Relaxed structures: Fm-3m HfB12(100) on Fm-3m Ni(100)

2 cells of HfB12(100) on 9 of Ni(100), with [010] along [011]; the film is strained by −0.1% and −0.1% in the plane and +0.1% along its normal. The learned potential PET-MAD placed the film on the substrate, for up to three pairs of terminations. DFT then relaxed up to 6 Å on each side of the interface, with the rest of the substrate held and the rest of the film rigid, and the same atoms of each slab alone.

The interface (72 B, 6 Hf and 63 Ni atoms), relaxed in r2SCAN+rVV10:
141
Lattice="7.3588 0 0 0 7.3588 0 0 0 35.84" pbc="T T F"
Ni 0 0 6.995
Ni 2.453 0 6.995
Ni 4.906 0 6.995
Ni 0 2.453 6.995
Ni 2.453 2.453 6.995
Ni 4.906 2.453 6.995
Ni 0 4.906 6.995
Ni 2.453 4.906 6.995
Ni 4.906 4.906 6.995
Ni 1.226 1.226 8.729
Ni 3.679 1.226 8.729
Ni 6.132 1.226 8.729
Ni 1.226 3.679 8.729
Ni 3.679 3.679 8.729
Ni 6.132 3.679 8.729
Ni 1.226 6.132 8.729
Ni 3.679 6.132 8.729
Ni 6.132 6.132 8.729
Ni 0 0 10.464
Ni 2.453 0 10.464
Ni 4.906 0 10.464
Ni 0 2.453 10.464
Ni 2.453 2.453 10.464
Ni 4.906 2.453 10.464
Ni 0 4.906 10.464
Ni 2.453 4.906 10.464
Ni 4.906 4.906 10.464
Ni 1.226 1.226 12.198
Ni 3.679 1.226 12.198
Ni 6.132 1.226 12.198
Ni 1.226 3.679 12.198
Ni 3.679 3.679 12.198
Ni 6.132 3.679 12.198
Ni 1.226 6.132 12.198
Ni 3.679 6.132 12.198
Ni 6.132 6.132 12.198
Ni 0 2.453 13.936
Ni 2.461 2.453 13.926
Ni 4.899 2.453 13.926
Ni 0 4.912 13.926
Ni 2.461 4.911 13.929
Ni 4.898 4.911 13.929
Ni 0 7.352 13.926
Ni 2.461 7.353 13.929
Ni 4.898 7.353 13.929
Ni 1.265 1.19 15.626
Ni 6.095 1.191 15.627
Ni 1.265 3.716 15.626
Ni 6.095 3.715 15.627
Ni 3.68 1.249 15.678
Ni 3.68 3.656 15.678
Ni 1.208 6.132 15.67
Ni 3.678 6.132 15.657
Ni 6.149 6.132 15.669
Ni 0.002 2.453 17.034
Ni 2.444 0.006 17.388
Ni 4.911 0.005 17.387
Ni 2.444 4.898 17.389
Ni 4.911 4.899 17.387
Ni 7.356 0.041 17.578
Ni 2.407 2.452 17.6
Ni 4.966 2.452 17.613
Ni 7.356 4.867 17.576
B 2.657 1.085 19.102
B 4.684 1.079 19.095
B 2.655 3.818 19.103
B 4.686 3.825 19.095
B 1.344 5.111 19.1
B 6.006 5.122 19.096
B 1.346 7.149 19.099
B 6.005 7.138 19.095
Hf 0.015 2.454 19.427
Hf 3.674 6.131 19.553
B 2.368 2.452 20.242
B 4.993 2.452 20.22
B 7.355 0.098 20.253
B 7.355 4.807 20.257
B 3.679 1.238 20.469
B 3.679 3.666 20.468
B 1.193 6.131 20.469
B 6.158 6.131 20.471
B 6.094 2.452 21.546
B 7.356 1.208 21.553
B 1.261 2.452 21.558
B 7.356 3.696 21.555
B 3.676 0.044 21.662
B 3.676 4.86 21.662
B 2.392 6.131 21.665
B 4.96 6.131 21.667
B 1.239 1.21 22.827
B 6.11 1.217 22.826
B 1.24 3.693 22.827
B 6.108 3.686 22.826
B 2.409 0.036 22.882
B 4.942 0.04 22.881
Hf 3.672 2.452 22.944
B 2.409 4.868 22.883
B 4.942 4.864 22.881
Hf 7.356 6.13 22.939
B 3.676 0.021 24.104
B 7.355 1.201 24.105
B 1.247 2.452 24.101
B 6.106 2.453 24.108
B 7.355 3.701 24.104
B 3.676 4.881 24.105
B 2.427 6.132 24.108
B 4.927 6.131 24.101
B 7.357 0.035 25.308
B 3.677 1.188 25.306
B 2.443 2.452 25.3
B 4.913 2.451 25.308
B 3.677 3.715 25.308
B 7.356 4.867 25.306
B 1.234 6.13 25.308
B 6.123 6.131 25.3
Hf -0.001 2.45 26.32
Hf 3.679 6.129 26.32
B 1.214 0.043 26.574
B 6.139 0.038 26.574
B 2.459 1.185 26.572
B 4.892 1.179 26.572
B 2.459 3.717 26.574
B 4.893 3.722 26.574
B 1.212 4.858 26.572
B 6.139 4.864 26.572
B 2.221 2.453 27.775
B 5.134 2.452 27.764
B 1.455 6.132 27.764
B 5.901 6.132 27.775
B 3.678 1.539 27.981
B 3.679 3.368 27.983
B 7.357 5.218 27.981
B 0 7.047 27.983
B 0.823 2.449 28.738
B 6.529 2.447 28.733
B 2.849 6.126 28.733
B 4.502 6.128 28.738
B 3.676 0.175 28.814
B 7.356 1.047 28.829
B 7.355 3.855 28.814
B 3.677 4.727 28.829

The strained slab of Fm-3m HfB12(100) alone (72 B and 6 Hf atoms), relaxed in r2SCAN+rVV10:
78
Lattice="7.3588 0 0 0 7.3588 0 0 0 23.04" pbc="T T F"
B 2.694 1.46 6.713
B 4.655 1.46 6.713
B 2.695 3.444 6.713
B 4.655 3.444 6.713
B 1.515 0.289 6.934
B 5.835 0.29 6.934
B 1.515 4.614 6.935
B 5.835 4.615 6.934
Hf 7.354 2.451 7.093
Hf 3.675 6.131 7.094
B 7.354 0.111 7.73
B 7.354 4.792 7.729
B 1.339 6.131 7.718
B 6.01 6.131 7.718
B 3.675 1.182 8.111
B 2.42 2.452 8.11
B 4.93 2.452 8.109
B 3.675 3.722 8.111
B 7.355 1.132 9.153
B 1.193 2.452 9.211
B 6.159 2.452 9.21
B 7.355 3.771 9.153
B 3.675 4.937 9.219
B 2.355 6.131 9.164
B 4.996 6.132 9.165
B 3.675 7.326 9.219
B 1.216 1.169 10.43
B 6.134 1.172 10.432
Hf 3.675 2.451 10.408
B 1.216 3.736 10.43
B 6.134 3.733 10.431
B 2.391 4.909 10.432
B 4.959 4.906 10.431
B 2.391 7.354 10.432
B 4.959 7.357 10.43
Hf 7.354 6.133 10.599
B 3.676 0.022 11.687
B 7.355 1.202 11.688
B 1.247 2.453 11.684
B 6.106 2.453 11.691
B 7.355 3.701 11.687
B 3.676 4.881 11.688
B 2.427 6.133 11.691
B 4.926 6.132 11.684
B 7.356 0.036 12.891
B 3.677 1.188 12.889
B 2.443 2.452 12.883
B 4.913 2.451 12.891
B 3.677 3.715 12.891
B 7.356 4.868 12.889
B 1.234 6.131 12.891
B 6.122 6.132 12.883
Hf 7.358 2.45 13.903
Hf 3.679 6.13 13.903
B 1.214 0.043 14.157
B 6.139 0.038 14.157
B 2.459 1.185 14.155
B 4.892 1.179 14.155
B 2.459 3.718 14.157
B 4.893 3.723 14.157
B 1.212 4.859 14.155
B 6.139 4.865 14.155
B 5.134 2.453 15.347
B 1.454 6.132 15.347
B 2.221 2.453 15.358
B 5.901 6.133 15.358
B 3.678 1.539 15.564
B 3.679 3.368 15.566
B 7.357 5.219 15.564
B 0 7.048 15.566
B 0.823 2.45 16.32
B 6.529 2.447 16.316
B 2.849 6.127 16.316
B 4.502 6.129 16.32
B 3.676 0.176 16.397
B 7.356 1.048 16.412
B 7.355 3.855 16.397
B 3.677 4.727 16.412

The interface (72 B, 6 Hf and 63 Ni atoms), relaxed in r2SCAN+rVV10:
141
Lattice="7.3588 0 0 0 7.3588 0 0 0 35.84" pbc="T T F"
Ni 0 0 7.093
Ni 2.453 0 7.093
Ni 4.906 0 7.093
Ni 0 2.453 7.093
Ni 2.453 2.453 7.093
Ni 4.906 2.453 7.093
Ni 0 4.906 7.093
Ni 2.453 4.906 7.093
Ni 4.906 4.906 7.093
Ni 1.226 1.226 8.828
Ni 3.679 1.226 8.828
Ni 6.132 1.226 8.828
Ni 1.226 3.679 8.828
Ni 3.679 3.679 8.828
Ni 6.132 3.679 8.828
Ni 1.226 6.132 8.828
Ni 3.679 6.132 8.828
Ni 6.132 6.132 8.828
Ni 0 0 10.562
Ni 2.453 0 10.562
Ni 4.906 0 10.562
Ni 0 2.453 10.562
Ni 2.453 2.453 10.562
Ni 4.906 2.453 10.562
Ni 0 4.906 10.562
Ni 2.453 4.906 10.562
Ni 4.906 4.906 10.562
Ni 1.226 1.226 12.297
Ni 3.679 1.226 12.297
Ni 6.132 1.226 12.297
Ni 1.226 3.679 12.297
Ni 3.679 3.679 12.297
Ni 6.132 3.679 12.297
Ni 1.226 6.132 12.297
Ni 3.679 6.132 12.297
Ni 6.132 6.132 12.297
Ni 2.448 0.006 14.02
Ni 0.015 2.456 14.024
Ni 2.449 2.458 14.013
Ni 4.901 2.456 14.022
Ni 0.007 4.896 14.03
Ni 2.448 4.886 14.021
Ni 4.914 4.887 14.015
Ni 4.918 7.346 14.02
Ni 0.015 7.351 14.014
Ni 1.227 1.23 15.749
Ni 3.681 1.226 15.711
Ni 6.154 1.239 15.702
Ni 3.662 6.102 15.691
Ni 6.159 6.099 15.709
Ni 1.208 3.698 15.783
Ni 3.684 3.672 15.753
Ni 6.149 3.656 15.767
Ni 1.239 6.117 15.754
Ni 4.886 7.327 17.324
Ni 0.035 0.023 17.486
Ni 4.97 2.302 17.548
Ni 2.475 2.446 17.498
Ni 4.883 4.879 17.493
Ni 2.552 7.311 17.497
Ni 7.318 2.425 17.583
Ni 0.004 4.913 17.584
Ni 2.483 4.956 17.559
B 1.441 1.055 18.545
B 3.881 3.484 18.548
B 5.98 0.363 18.887
B 4.943 6.299 19.037
B 1.146 2.63 19.138
B 2.304 3.791 19.124
B 5.994 4.937 19.084
B 6.968 6.301 19.101
B 2.169 7.236 19.718
B 5 2.785 19.772
B 2.21 5.408 19.798
B 6.908 2.736 19.853
B 5.91 1.357 20.206
B 3.661 6.366 20.215
B 0.788 6.313 20.356
B 5.962 4.068 20.46
B 1.23 0.413 21.221
B 3.223 0.427 21.162
B 7.31 1.634 21.246
B 4.49 1.691 21.18
B 3.255 4.956 21.23
B 0.006 3.673 21.317
B 4.482 3.674 21.258
B 1.248 4.928 21.281
Hf 5.9 6.386 21.454
Hf 2.224 2.681 21.666
B 5.901 1.377 22.41
B 5.919 3.977 22.386
B 0.936 6.356 22.373
B 3.549 6.375 22.365
B 2.248 0.202 22.585
B 7.11 2.645 22.633
B 4.709 2.658 22.605
B 2.26 5.181 22.629
B 5.923 0.24 23.713
B 2.245 1.422 23.713
B 0.995 2.672 23.71
B 3.494 2.673 23.716
B 2.244 3.92 23.713
B 5.924 5.101 23.713
B 4.675 6.351 23.71
B 7.173 6.353 23.716
Hf 5.92 2.668 24.949
Hf 2.241 6.348 24.949
B 4.634 0.224 24.955
B 7.212 0.232 24.956
B 1.019 1.433 24.986
B 3.47 1.427 24.981
B 0.955 3.904 24.955
B 3.533 3.912 24.956
B 4.698 5.112 24.986
B 7.149 5.106 24.981
B 5.925 0.285 26.14
B 2.245 3.964 26.14
B 0.975 2.704 26.248
B 3.519 2.701 26.232
B 4.654 6.383 26.248
B 7.198 6.381 26.232
B 2.247 1.446 26.276
B 5.926 5.126 26.276
B 5.923 1.507 27.301
B 2.243 5.187 27.301
B 4.655 2.709 27.539
B 0.976 6.388 27.539
B 2.238 0.409 27.645
B 7.208 2.689 27.561
B 5.917 4.089 27.645
B 3.529 6.368 27.561
Hf 2.267 2.787 28.259
Hf 5.946 6.466 28.259
B 3.746 0.416 28.512
B 0.066 4.095 28.512
B 0.763 0.376 28.567
B 4.442 4.056 28.567
B 5.042 1.425 28.794
B 6.812 1.39 28.79
B 1.363 5.104 28.794
B 3.133 5.069 28.79

The strained slab of Fm-3m HfB12(100) alone (72 B and 6 Hf atoms), relaxed in r2SCAN+rVV10:
78
Lattice="7.3588 0 0 0 7.3588 0 0 0 23.04" pbc="T T F"
B 2.249 1.834 6.656
B 0.861 2.665 6.654
B 3.638 2.665 6.653
B 2.25 3.496 6.653
B 5.928 5.513 6.656
B 4.54 6.345 6.654
B 7.317 6.344 6.653
B 5.929 7.176 6.653
B 5.01 2.665 7.477
B 6.846 2.665 7.477
B 1.331 6.344 7.477
B 3.167 6.345 7.476
B 2.248 0.437 7.654
B 5.929 1.211 7.654
B 5.927 4.117 7.653
B 2.249 4.891 7.654
B 0.999 0.22 8.875
B 3.499 0.221 8.872
B 4.681 1.43 8.875
B 7.175 1.428 8.876
B 4.678 3.899 8.875
B 7.178 3.901 8.872
B 1.001 5.109 8.875
B 3.495 5.107 8.875
Hf 2.249 2.654 9.196
Hf 5.928 6.334 9.196
B 4.654 2.664 10.132
B 7.203 2.665 10.128
B 0.974 6.344 10.132
B 3.523 6.344 10.128
B 2.249 0.204 10.171
B 5.927 1.453 10.18
B 5.928 3.883 10.171
B 2.248 5.132 10.18
B 5.928 0.237 11.34
B 2.249 1.419 11.339
B 1 2.669 11.337
B 3.498 2.67 11.343
B 2.248 3.917 11.34
B 5.929 5.098 11.339
B 4.679 6.348 11.337
B 7.178 6.349 11.343
B 4.639 0.221 12.582
B 7.217 0.229 12.582
B 1.023 1.429 12.613
B 3.474 1.424 12.608
Hf 5.925 2.665 12.576
B 0.959 3.9 12.582
B 3.537 3.908 12.582
B 4.703 5.109 12.613
B 7.154 5.103 12.608
Hf 2.245 6.344 12.576
B 5.93 0.281 13.766
B 2.25 3.961 13.766
B 2.251 1.443 13.903
B 0.979 2.701 13.875
B 3.523 2.698 13.859
B 5.931 5.122 13.903
B 4.659 6.38 13.875
B 7.203 6.377 13.859
B 5.927 1.504 14.928
B 2.248 5.184 14.928
B 4.66 2.705 15.166
B 7.213 2.686 15.187
B 0.98 6.385 15.166
B 3.534 6.365 15.187
B 2.243 0.406 15.272
B 5.922 4.086 15.272
Hf 2.272 2.784 15.885
Hf 5.951 6.463 15.885
B 3.75 0.413 16.139
B 0.071 4.092 16.139
B 0.767 0.373 16.193
B 4.447 4.053 16.193
B 5.047 1.422 16.42
B 6.817 1.386 16.417
B 1.367 5.101 16.42
B 3.138 5.066 16.417
